Relaxed structures: amorphous SiO2/HfO2 with an oxide layer of 50% Mg and 50% Ta

Each slab has the added oxide between SiO2 below and HfO2 above. Learned potentials melted, quenched and relaxed it. DFT then relaxed only its middle, for up to 12 steps.

A slab (Hf24Mg4O110Si24Ta4), relaxed in r2SCAN:
166
Lattice="10.5 0 0 0 10.5 0 0 0 29" pbc="T T F"
O 0.84 8.941 5.264
O 9.098 7.178 5.507
O 3.725 9.862 5.527
O 5.346 7.885 5.583
O 6.382 10.398 5.718
O 1.665 0.791 5.831
O 8.989 4.465 5.769
O 8.192 1.866 5.924
O 2.261 3.598 5.995
O 4.191 5.452 5.96
O 6.791 5.821 5.984
Si 9.937 8.491 6.043
Si 2.143 9.735 5.968
O 8.937 9.77 6.133
Si 5.168 9.394 6.151
Si 8.383 5.905 6.253
Si 7.77 0.373 6.432
Si 5.375 6.476 6.382
Si 1.586 2.216 6.593
Si 9.028 3.075 6.621
O 0.037 2.566 6.799
Si 2.922 4.879 6.787
O 1.899 6.135 7.026
O 2.336 8.826 7.33
O 10.449 7.977 7.498
Si 1.474 7.513 7.806
O 5.347 9.317 7.78
O 8.534 5.994 7.878
O 7.542 0.557 8.027
O 2.355 1.893 7.98
O 5.153 6.781 7.979
O 8.458 3.424 8.119
O 3.437 4.273 8.218
Si 5.214 8.133 8.894
Si 2.932 2.97 9.033
Si 8.52 4.809 8.989
O 1.702 7.198 9.354
Si 7.981 0.38 9.543
O 9.313 9.955 9.526
O 1.556 3.638 9.677
O 7.187 5.021 9.832
O 4.064 8.735 9.895
O 9.768 4.801 10.017
O 6.253 7.485 10.023
O 3.864 2.396 10.147
O 8.437 1.734 10.388
O 6.856 10.138 10.493
Si 0.666 4.418 10.71
Si 6.262 6.004 10.738
Si 1.287 7.312 10.897
O 10.436 8.164 11.021
Si 9.964 9.692 10.98
O 4.965 5.194 11.144
O 0.529 0.43 11.233
O 1.164 5.786 11.445
Mg 4.569 3.393 11.543
Si 3.759 8.842 11.489
O 2.305 8.189 11.757
Si 8.236 2.126 11.961
O 0.604 3.364 11.989
O 7.883 3.681 12.027
O 8.837 9.805 12.128
Si 7.245 10.138 12.103
O 3.721 10.373 12.07
O 7.113 6.222 12.21
Si 0.547 1.696 12.251
O 4.722 7.911 12.354
O 7.011 1.219 12.469
O 9.552 1.801 12.915
Si 7.742 4.943 13.033
O 1.823 1.486 13.188
O 4.359 2.251 13.2
O 6.615 9.252 13.248
Si 3.385 0.943 13.259
O 9.146 5.212 13.822
Ta 5.792 7.667 13.949
Mg 0.3 4.247 14.105
O 6.803 4.483 14.251
O 4.526 6.12 14.256
Mg 5.673 2.906 14.547
O 3.407 0.167 14.69
O 2.027 4.677 14.765
O 7.346 1.858 14.913
O 7.26 6.99 14.896
O 5.053 8.445 15.466
Ta 3.373 5.581 15.569
Hf 8.168 5.495 15.781
O 2.571 7.357 15.818
O 4.574 3.951 15.92
Hf 3.221 9.2 15.988
O 9.989 3.703 16.055
O 9.911 0.898 16.275
Ta 8.478 2.139 16.252
O 9.664 6.579 16.415
O 7.423 3.802 16.851
O 4.264 5.874 17.517
O 1.851 9.645 17.505
O 7.378 1.322 17.59
O 1.626 5.461 17.598
O 6.892 6.053 17.595
O 1.725 2.271 17.716
Hf 5.436 3.997 17.707
O 4.311 9.288 17.695
Ta 0.528 3.816 17.826
O 6.861 9.094 17.875
O 9.857 9.063 17.947
Hf 0.247 0.401 18.038
O 4.757 2.144 17.963
Hf 0.045 7.153 18.05
Hf 5.536 7.597 18.065
Mg 5.623 0.331 18.208
O 9.696 2.507 18.4
O 9.727 5.101 18.616
Hf 3.115 2.18 19.294
Hf 7.937 5.696 19.327
Hf 2.9 5.754 19.264
Hf 8.221 9.162 19.297
Hf 2.911 9.32 19.315
Hf 8.015 1.941 19.395
O 4.073 4.077 19.37
O 9.148 7.328 19.509
O 4.015 7.493 19.468
O 4.033 0.407 19.64
O 9.309 0.366 19.554
O 6.959 3.851 19.617
O 1.478 7.373 19.621
O 1.481 3.915 19.694
O 1.505 0.433 19.753
O 6.643 7.332 19.793
O 6.776 0.379 19.855
O 2.637 2.145 21.428
O 7.886 2.156 21.42
O 7.889 5.642 21.42
O 2.639 5.651 21.427
O 2.635 9.147 21.428
O 7.883 9.144 21.419
O 0.112 2.149 21.614
O 5.359 2.149 21.614
O 5.362 5.648 21.612
O 0.115 5.65 21.619
O 0.109 9.149 21.614
O 5.358 9.149 21.615
Hf 1.229 0.399 21.91
Hf 6.475 0.399 21.903
Hf 1.231 3.899 21.91
Hf 6.482 3.899 21.905
Hf 1.231 7.4 21.912
Hf 6.478 7.399 21.902
Hf 3.897 2.147 23.01
Hf 9.144 2.148 23.004
Hf 3.899 5.647 23.008
Hf 9.144 5.646 23.006
Hf 3.894 9.147 23.011
Hf 9.142 9.147 23.003
O 2.603 0.397 23.382
O 5.045 0.399 23.435
O 7.852 0.4 23.368
O 10.292 0.398 23.432
O 2.608 3.9 23.38
O 5.05 3.898 23.433
O 7.855 3.901 23.381
O 10.296 3.897 23.434
O 2.605 7.4 23.384
O 5.048 7.397 23.431
O 7.853 7.396 23.372
O 10.294 7.4 23.435

A slab (Hf24Mg4O110Si24Ta4), relaxed in r2SCAN:
166
Lattice="10.5 0 0 0 10.5 0 0 0 29" pbc="T T F"
O 9.739 0.756 5.239
O 1.187 9.284 5.369
O 9.006 8.667 5.567
O 8.738 3.546 5.666
O 8.251 6.157 5.65
Si 10.173 9.781 5.825
O 2.245 6.961 6.026
O 3.973 8.956 5.968
O 6.047 0.08 6.084
Si 9.345 2.083 6.149
O 5.645 2.652 6.175
O 3.972 4.904 6.175
O 6.487 8.022 6.237
Si 2.411 8.58 6.24
Si 8.047 7.609 6.364
Si 8.325 4.835 6.587
Si 5.438 9.182 6.643
O 3.032 2.526 6.693
O 0.265 2.458 6.816
Si 4.377 3.445 6.807
Si 6.451 1.424 6.887
O 8.058 1.578 7.01
Si 2.793 5.747 6.954
Si 1.647 2.975 7.448
O 1.712 4.614 7.426
O 6.914 4.845 7.434
O 10.213 9.863 7.446
O 9.506 5.06 7.7
O 2.159 9.079 7.776
O 8.411 7.379 7.973
O 3.34 6.514 8.266
O 5.422 9.258 8.286
O 5.941 1.275 8.42
O 4.755 3.789 8.367
O 0.404 7.352 8.369
Si 0.667 8.96 8.39
Si 9.608 6.411 8.598
Si 6.05 4.673 8.815
O 1.731 2.239 8.877
Si 6.205 10.337 9.205
O 7.778 9.935 9.334
O 5.599 6.09 9.444
Si 4.099 6.722 9.688
O 6.994 3.751 9.803
O 0.009 9.675 9.763
O 3.879 8.299 9.944
O 8.795 1.589 10.134
O 9.489 6.001 10.126
Si 9.087 10.449 10.183
Si 1.598 2.674 10.436
O 0.899 4.127 10.537
O 5.52 10.247 10.671
Si 7.91 2.825 10.791
Si 4.274 9.31 11.135
Si 10.102 4.905 11.152
O 3.671 6.117 11.155
O 0.924 1.448 11.335
O 3.029 2.485 11.258
O 8.993 3.796 11.476
O 3.008 10.244 11.458
O 8.899 9.957 11.729
Si 2.42 1.135 12.012
O 6.977 2.253 11.982
O 4.641 8.323 12.37
O 10.434 5.741 12.466
Si 3.994 6.818 12.614
O 2.617 6.957 13.44
O 4.958 1.377 13.466
Si 6.5 1.869 13.473
O 2.372 1.059 13.62
O 5.03 6.031 13.554
Ta 8.577 9.731 13.565
O 7.377 0.598 14
O 7.873 8.097 13.969
O 8.197 5.107 14.064
Mg 6.781 6.527 14.241
Ta 10.124 5.599 14.349
O 10.059 10.092 14.529
O 6.617 3.056 14.576
O 0.693 4.206 14.677
Mg 1.415 10.299 14.846
O 0.489 7.19 14.851
Ta 3.834 1.707 15.017
Si 2.121 7.364 14.954
O 3.629 3.459 15.087
Mg 4.319 5.225 15.265
O 2.493 8.843 15.356
Ta 7.771 4.103 15.737
O 9.065 2.845 15.885
O 6.155 5.574 15.995
O 2.695 6.193 15.955
O 2.282 1.119 16.113
Mg 0.498 3.084 16.244
O 9.215 5.53 16.175
O 5.097 1.278 16.345
O 0.439 1.808 17.823
O 7.535 4.34 17.771
O 0.742 4.432 17.788
O 4.122 4.563 17.828
O 7.64 9.742 17.834
O 7.654 1.714 17.925
O 0.645 6.994 17.881
O 4.231 7.115 17.862
O 0.531 9.792 17.883
Hf 5.972 0.506 18.019
Hf 2.448 5.965 18.04
O 7.675 6.934 17.96
O 4.06 10.035 18.008
Hf 2.202 0.463 18.058
Hf 5.897 5.914 18.103
Hf 9.454 5.905 18.168
Hf 9.315 0.594 18.294
O 2.541 2.119 19.183
O 5.632 2.093 19.273
Hf 7.572 3.135 19.391
Hf 0.626 3.214 19.382
Hf 4.102 3.407 19.442
Hf 0.646 8.42 19.409
Hf 7.629 8.413 19.405
Hf 4.166 8.508 19.388
O 2.43 7.359 19.577
O 9.357 2.067 19.725
O 5.887 7.355 19.662
O 9.413 7.353 19.686
O 2.347 4.628 19.846
O 5.91 4.616 19.827
O 9.373 4.577 19.76
O 5.921 9.883 19.824
O 2.279 9.873 19.861
O 9.343 9.873 19.878
O 0.599 3.474 21.517
O 4.124 3.475 21.52
O 7.612 3.473 21.523
O 0.614 8.725 21.515
O 4.134 8.727 21.513
O 7.624 8.724 21.518
O 0.615 0.753 21.708
O 4.119 0.754 21.706
O 7.618 0.754 21.715
O 0.616 6 21.715
O 4.122 6.002 21.716
O 7.618 6.003 21.721
Hf 2.366 4.894 22
Hf 5.869 4.889 22.009
Hf 9.364 4.888 22.006
Hf 2.368 10.144 21.993
Hf 5.87 10.139 21.997
Hf 9.365 10.139 21.999
Hf 0.611 2.226 23.1
Hf 4.116 2.225 23.101
Hf 7.614 2.226 23.108
Hf 0.62 7.478 23.101
Hf 4.125 7.48 23.101
Hf 7.622 7.48 23.108
O 2.365 1.085 23.518
O 5.861 1.079 23.524
O 9.366 1.08 23.526
O 2.358 3.524 23.467
O 5.863 3.522 23.486
O 9.357 3.523 23.484
O 2.37 6.338 23.524
O 5.869 6.334 23.532
O 9.373 6.332 23.53
O 2.375 8.778 23.464
O 5.874 8.776 23.476
O 9.37 8.775 23.478

A slab (Hf24Mg4O110Si24Ta4), relaxed in r2SCAN:
166
Lattice="10.5 0 0 0 10.5 0 0 0 29" pbc="T T F"
O 8.508 2.124 5.41
O 8 7.351 5.42
O 0.157 7.94 5.377
O 2.84 7.321 5.46
O 0.565 1.267 5.564
O 5.884 2.443 5.649
O 5.411 6.386 5.625
O 2.162 9.77 5.574
O 3.276 1.653 5.78
O 7.429 4.682 5.778
O 9.048 9.944 5.775
Si 9.534 1 6.042
Si 1.643 8.293 5.957
Si 9.2 8.319 6.026
Si 7.337 3.072 6.083
Si 6.974 6.236 6.096
Si 1.981 0.748 6.189
Si 3.934 6.487 6.319
O 3.195 5.057 6.544
Si 4.66 1.943 6.599
O 4.979 0.571 7.414
O 9.583 1.3 7.646
O 9.196 7.953 7.629
O 1.437 8.235 7.554
O 7.467 2.858 7.691
O 4.41 3.12 7.688
O 7.012 6.582 7.697
O 1.915 0.639 7.835
Si 3.121 4.091 7.832
O 4.149 7.168 7.76
O 1.792 3.168 7.964
O 7.395 0.229 8.261
Si 8.22 1.629 8.449
Si 5.835 0.018 8.667
Si 8.152 7.243 8.658
Si 1.863 1.843 8.926
O 5.45 9 9.008
Si 1.486 8.277 9.112
Si 4.368 7.829 9.204
O 3.281 4.829 9.267
O 8.605 6.113 9.721
O 0.896 6.869 9.668
O 2.982 8.516 9.67
O 7.853 8.453 9.746
O 0.602 9.464 9.729
O 5.57 1.003 9.92
O 8.511 1.587 10.007
O 2.946 1.603 10.147
O 0.654 1.965 10.068
O 4.728 6.703 10.312
Si 3.793 5.386 10.723
O 8.46 3.897 10.801
Si 8.767 5.402 11.155
Si 8.008 9.12 11.212
Si 1.716 1.574 11.272
Si 1.012 6.591 11.266
Si 0.407 9.511 11.332
Si 8.489 2.397 11.388
Si 5.913 0.916 11.49
O 2.43 5.89 11.516
O 9.373 9.945 11.509
O 4.591 4.39 11.662
O 10.256 5.661 11.739
O 6.766 10.036 11.653
O 6.908 2.192 11.903
O 1.384 0.134 11.962
O 0.811 8.062 11.976
O 8.228 7.941 12.283
O 4.611 0.948 12.409
O 7.656 5.553 12.441
O 9.546 2.202 12.523
O 1.962 2.517 12.569
Mg 6.163 4.067 12.665
Si 7.583 6.963 13.365
O 6.034 7.376 13.586
Hf 3.666 2.184 13.728
Mg 0.3 2.851 13.753
O 5.518 2.767 14.052
O 3.118 6.291 14.218
O 0.503 4.556 14.715
O 8.541 6.906 14.669
O 5.703 5.071 14.791
Ta 4.822 6.729 14.949
O 3.442 0.63 14.981
O 3.012 3.631 14.99
O 7.257 9.758 15.064
O 8.036 3.664 15.166
Mg 8.909 8.822 15.417
O 0.544 1.79 15.45
Ta 2.111 5.233 15.506
Mg 9.309 5.22 15.487
O 4.262 8.569 15.622
Hf 5.556 10.266 15.629
Ta 6.338 3.359 15.718
Hf 1.689 0.196 15.956
O 0.256 9.321 15.962
O 0.863 6.634 16.265
O 5.947 1.569 16.388
O 6.329 7.261 16.4
O 3.776 6.176 16.629
Hf 0.358 2.741 17.235
O 5.908 4.237 17.33
O 9.486 4.24 17.27
O 1.821 4.279 17.326
O 2.348 9.346 17.47
O 1.845 1.305 17.632
O 8.813 8.715 17.596
O 5.629 9.518 17.584
Hf 0.604 7.958 17.714
Hf 3.939 7.958 17.668
Ta 7.049 7.861 17.99
O 9.812 1.383 18.211
O 7.732 6.263 18.608
O 2.349 7.102 18.609
O 5.353 7.046 18.841
O 0.004 6.402 18.934
Hf 9.154 4.896 19.111
Hf 5.711 5.04 19.087
Hf 1.98 5.194 19.114
Hf 8.949 10.416 19.108
Hf 2.387 0.09 19.195
O 7.352 1.096 19.217
Hf 5.614 0.27 19.252
O 3.953 1.299 19.299
O 0.404 9.442 19.464
O 0.426 3.83 19.593
O 3.832 4.399 19.555
O 7.232 9.063 19.629
O 3.879 9.221 19.581
O 7.359 3.995 19.699
O 2.111 5.139 21.276
O 5.609 5.146 21.273
O 9.11 5.14 21.271
O 2.112 10.388 21.275
O 5.61 10.395 21.271
O 9.107 10.391 21.272
O 2.109 2.61 21.468
O 5.609 2.618 21.466
O 9.11 2.614 21.468
O 2.109 7.86 21.469
O 5.609 7.868 21.472
O 9.11 7.863 21.462
Hf 0.361 3.727 21.757
Hf 3.859 3.731 21.757
Hf 7.36 3.732 21.755
Hf 0.36 8.977 21.754
Hf 3.858 8.98 21.759
Hf 7.36 8.982 21.755
Hf 2.109 1.141 22.859
Hf 5.609 1.145 22.856
Hf 9.108 1.142 22.857
Hf 2.109 6.391 22.861
Hf 5.609 6.394 22.86
Hf 9.109 6.393 22.855
O 0.359 5.097 23.229
O 3.86 5.099 23.232
O 7.36 5.099 23.228
O 0.358 10.347 23.226
O 3.861 10.349 23.232
O 7.36 10.35 23.23
O 0.359 2.289 23.287
O 3.859 2.29 23.283
O 7.358 2.292 23.281
O 0.356 7.54 23.283
O 3.857 7.54 23.287
O 7.362 7.542 23.282

A slab (Hf24Mg4O110Si24Ta4), relaxed in r2SCAN:
166
Lattice="10.5 0 0 0 10.5 0 0 0 29" pbc="T T F"
O 2.934 7.616 5.118
O 2.021 5.082 5.271
O 2.283 10.496 5.486
O 10.009 3.853 5.637
O 4.697 5.555 5.676
Si 3.159 6.142 5.801
O 1.854 2.555 5.891
O 7.084 4.106 5.892
Si 2.674 8.983 6
Si 1.091 3.98 6.069
O 6.705 0.15 6.25
O 9.384 10.019 6.446
Si 2.622 1.268 6.47
O 4.266 1.364 6.457
Si 8.585 3.684 6.483
Si 6.032 5.204 6.566
O 4.204 9.258 6.577
O 8.49 2.088 6.827
O 6.965 6.523 6.819
O 1.292 8.655 6.831
Si 5.177 0.056 6.856
Si 8.154 0.487 6.977
O 9.471 7.399 7.05
Si 10.236 8.835 7.242
O 2.877 6.383 7.389
O 1.141 4.42 7.636
O 8.774 4.814 7.663
Si 8.352 6.4 7.682
O 2.164 1.002 8.029
O 5.543 4.683 8.039
O 5.476 10.496 8.419
Si 2.068 5.465 8.452
O 8.065 0.122 8.556
O 10.206 9.215 8.823
O 10.254 1.349 8.928
O 3.212 4.487 9.045
O 4.918 2.375 9.134
Si 4.713 3.962 9.196
O 8.226 6.856 9.233
Si 1.313 1.395 9.329
Si 9.427 0.021 9.41
O 1.267 6.253 9.613
Si 5.32 0.928 9.742
O 1.654 2.852 9.911
O 1.405 0.463 10.691
O 6.606 0.94 10.726
O 5.149 4.417 10.678
Si 7.805 6.298 10.701
O 3.542 6.57 10.672
O 4.115 0.56 10.814
O 6.226 6.757 10.812
O 9.405 0.089 11.045
O 8.217 4.801 10.951
Si 2.01 6.215 11.06
Si 4.929 5.926 11.225
Si 1.621 3.165 11.488
O 1.64 4.756 11.732
Si 0.219 0.69 11.831
O 0.233 2.404 12.023
O 8.43 7.167 12.005
O 2.911 2.543 12.227
O 1.521 7.264 12.184
Si 6.816 1.122 12.35
Si 3.907 1.271 12.254
Mg 8.838 3.657 12.328
O 8.013 2.044 12.728
O 4.644 5.858 12.781
O 5.329 1.78 12.877
O 6.896 10.192 13.141
O 0.602 0.004 13.214
O 3.364 0.301 13.441
Ta 8.474 6.777 13.825
Si 1.295 7.011 13.76
O 8.517 4.814 13.939
O 10.359 6.503 14.13
O 2.436 6.017 14.448
Hf 5.028 5.451 14.596
O 6.698 6.622 14.559
O 1.574 8.369 14.604
Ta 2.01 10.308 14.649
O 6.207 3.872 14.748
O 8.583 8.484 14.735
Ta 7.316 9.968 15.02
Mg 5.084 2.285 15.133
O 0.985 3.91 15.344
O 3.697 3.928 15.34
O 6.743 1.247 15.385
O 1.359 1.182 15.629
Si 2.291 4.743 15.606
O 9.146 2.648 15.741
Ta 7.871 3.989 15.721
O 5.957 9.088 15.778
Mg 2.798 7.61 16.013
O 3.185 9.666 16.042
O 4.631 6.569 16.199
O 8.138 5.687 16.573
Mg 6.534 7.375 16.577
Hf 0.336 2.588 16.769
O 2.376 5.689 16.928
O 8.197 10.323 16.884
O 4.813 1.537 17.089
O 6.991 3.276 17.224
Hf 6.86 1.293 17.582
O 1.969 3.315 17.84
O 2.637 8.001 17.93
O 10.397 0.931 18.041
O 10.142 4.318 18.01
O 10.358 7.672 18.112
Hf 3.912 9.703 18.069
Hf 3.969 6.211 18.206
O 7.833 7.822 18.181
O 5.224 7.802 18.255
Hf 3.805 2.631 18.428
Hf 9.084 6.034 18.391
Hf 9.351 9.483 18.377
O 2.778 0.731 18.577
O 4.841 4.505 18.711
O 5.779 10.272 18.922
O 7.615 1.633 19.339
Hf 1.046 4.249 19.595
Hf 1.421 7.75 19.569
O 0.547 9.535 19.637
O 2.641 5.951 19.738
Hf 6.523 8.352 19.716
Hf 1.025 0.996 19.781
O 7.879 5.404 19.88
O 2.446 2.696 20.037
O 3.395 9.062 19.988
O 8.226 9.699 19.998
O 5.002 2.379 20.071
O -0.001 6.033 20.06
O 10.415 2.684 20.232
Hf 6.16 4.513 20.654
O 5.349 6.567 20.734
Hf 6.37 0.96 20.805
O 7.781 7.708 21.256
O 2.244 0.591 21.465
O 7.151 3.007 21.498
O 5.771 9.282 21.467
O 10.255 0.566 21.589
O 1.879 4.446 21.591
O 2.098 7.706 21.605
Hf 3.456 2.454 21.727
Hf 9.095 6.134 21.845
O 10.141 7.924 21.843
Hf 9.061 2.311 21.88
O 4.504 4.273 21.88
Hf 3.398 6.067 21.905
Hf 3.687 9.491 21.914
O 9.75 4.23 22.084
O 7.754 0.727 22.248
O 4.683 0.915 22.152
Hf 8.757 9.434 22.25
O 7.185 5.647 22.625
Hf 6.312 7.511 22.704
O 4.317 7.657 22.965
Hf 1.063 0.664 23.178
Hf 0.887 4.279 23.285
Hf 1.001 7.817 23.304
O 2.275 2.496 23.39
O 2.356 9.542 23.544
O 10.271 2.314 23.572
O 2.267 5.921 23.613
O 10.291 6.105 23.625
O 7.587 8.637 23.655
O 10.329 9.574 23.729

A slab (Hf24Mg4O110Si24Ta4), relaxed in r2SCAN:
166
Lattice="10.5 0 0 0 10.5 0 0 0 29" pbc="T T F"
O 0.076 7.246 5.289
O 2.615 6.814 5.465
O 7.717 6.801 5.818
O 3.907 4.44 5.869
O 1.752 9.341 5.93
O 5.443 2.107 5.955
O 6.523 4.466 6.006
Si 1.427 7.761 6.04
O 3.986 0.092 6.115
O 5.176 6.732 6.107
Si 9.23 7.217 6.218
Si 3.738 6.014 6.297
O 6.92 10.473 6.301
Si 5.208 3.607 6.432
O 9.103 8.836 6.404
Si 5.449 0.635 6.635
Si 6.545 5.991 6.574
Si 2.524 10.424 6.862
O 1.488 1.186 7.088
Si 8.323 10.082 7.071
O 9.348 0.839 7.273
O 10.342 3.313 7.302
O 9.539 5.99 7.262
O 1.266 7.563 7.657
Si 0.108 1.765 7.783
O 3.376 6.123 7.882
O 5.057 3.62 8.049
Si 10.142 4.735 8.082
O 6.45 5.825 8.225
O 5.37 0.556 8.254
O 2.964 9.984 8.381
O 7.96 9.428 8.498
O 1.083 5.178 8.693
Si 2.001 6.512 8.653
Si 5.653 4.68 9.112
O 9.11 4.468 9.241
Si 4.172 0.146 9.26
O 0.586 1.708 9.346
O 10.202 8.641 9.554
O 3.389 1.539 9.713
Si 8.649 8.552 9.758
O 4.431 5.146 10.125
O 8.221 6.916 10.081
O 2.051 7.253 10.078
Mg 1.323 9.257 10.148
O 6.804 4.438 10.213
Si 1.89 1.733 10.347
Si 8.222 5.261 10.331
O 4.66 9.753 10.488
O 8.182 9.462 11.031
O 1.742 0.372 11.235
O 1.797 3.074 11.243
O 4.988 7.355 11.392
Si 4.419 5.848 11.602
O 8.816 4.688 11.7
Si 1.668 7.035 11.7
Si 4.936 8.894 11.875
O 2.874 6.091 12.143
O 1.59 8.584 12.08
O 0.256 6.425 12.152
Si 7.901 9.266 12.6
O 6.292 9.172 12.689
O 5.074 5.01 12.804
Si 1.647 3.178 12.857
O 3.799 9.313 12.943
O 8.734 7.961 13.062
Si 9.015 4.172 13.226
Ta 1.955 10.257 13.235
O 0.156 3.66 13.387
Si 9.796 6.835 13.436
O 1.596 1.648 13.454
O 2.81 3.913 13.623
O 8.361 10.421 13.627
O 8.028 3.098 13.762
O 8.96 5.604 13.991
O 0.336 9.81 14.003
Ta 4.198 5.089 14.574
O 4.488 6.86 14.648
O 0.351 7.207 14.626
O 5.189 1.923 14.753
Si 9.469 10.278 14.822
O 2.84 10.402 14.91
Mg 4.11 8.723 14.979
Mg 6.857 2.87 15.217
O 9.794 1.236 15.413
Hf 0.523 2.697 15.576
O 2.469 5.43 15.627
O 5.507 4.4 15.759
Ta 4.032 1.234 15.939
O 9.71 4.097 15.933
O 2.5 2.379 15.999
O 9.101 9.267 15.992
O 5.255 9.948 15.985
Ta 1.293 6.781 16.179
O 2.608 8.111 16.344
O 4.754 2.307 17.443
O 7.48 2.873 17.402
O 0.704 5.528 17.622
O 0.442 7.986 17.609
O 0.479 2.821 17.651
O 3.682 0.148 17.763
O 7.545 0.204 17.799
Hf 9.167 4.026 17.828
O 7.52 5.354 17.782
O 0.525 0 17.895
Hf 5.773 4.14 17.929
Hf 5.769 9.546 17.852
O 3.934 5.01 17.97
Hf 9.149 9.368 18.035
Mg 2.15 4.081 18.109
O 7.254 8.191 18.101
Hf 2.176 9.287 18.148
O 4.479 8.116 18.41
Hf 0.541 1.486 19.279
Hf 4.039 1.533 19.313
Hf 7.499 1.571 19.262
O 2.356 2.563 19.337
Hf 3.852 6.485 19.337
Hf 7.643 6.637 19.299
Hf 0.479 6.691 19.333
O 9.219 2.635 19.389
O 2.181 7.824 19.493
O 9.303 7.881 19.498
O 5.811 2.818 19.565
O 5.696 0.131 19.676
O 9.313 5.331 19.654
O 5.775 5.649 19.699
O 2.245 0.072 19.819
O 9.226 0.134 19.755
O 2.127 5.331 19.811
O 0.495 1.283 21.433
O 3.986 1.283 21.432
O 7.492 1.278 21.43
O 0.498 6.53 21.414
O 3.981 6.531 21.415
O 7.491 6.524 21.412
O 0.493 4.001 21.625
O 3.993 4.002 21.626
O 7.493 3.996 21.616
O 0.496 9.255 21.616
O 3.991 9.255 21.616
O 7.493 9.251 21.609
Hf 2.243 5.118 21.904
Hf 5.744 5.112 21.899
Hf 9.243 5.112 21.899
Hf 2.243 10.374 21.913
Hf 5.743 10.368 21.908
Hf 9.245 10.368 21.909
Hf 0.493 2.531 23.02
Hf 3.993 2.532 23.019
Hf 7.493 2.529 23.016
Hf 0.495 7.778 23
Hf 3.991 7.78 23.001
Hf 7.494 7.777 22.995
O 2.242 1.236 23.395
O 5.743 1.233 23.386
O 9.243 1.231 23.388
O 2.243 3.68 23.439
O 5.746 3.678 23.438
O 9.239 3.676 23.437
O 2.242 6.485 23.379
O 5.741 6.484 23.366
O 9.244 6.481 23.367
O 2.243 8.928 23.432
O 5.745 8.924 23.427
O 9.242 8.921 23.425
